Relaxed crystal structures

HgAuS (C2/m), relaxed in r2SCAN:
{"group": "C2/m", "cell": {"a": 6.433, "b": 7.023, "c": 7.331, "beta": 115.51}, "sites": [["Hg", "4i", 0.1106, 0, 0.3857], ["Au", "4e", 0.25, 0.25, 0], ["S", "4i", 0.3812, 0, 0.2278]]}
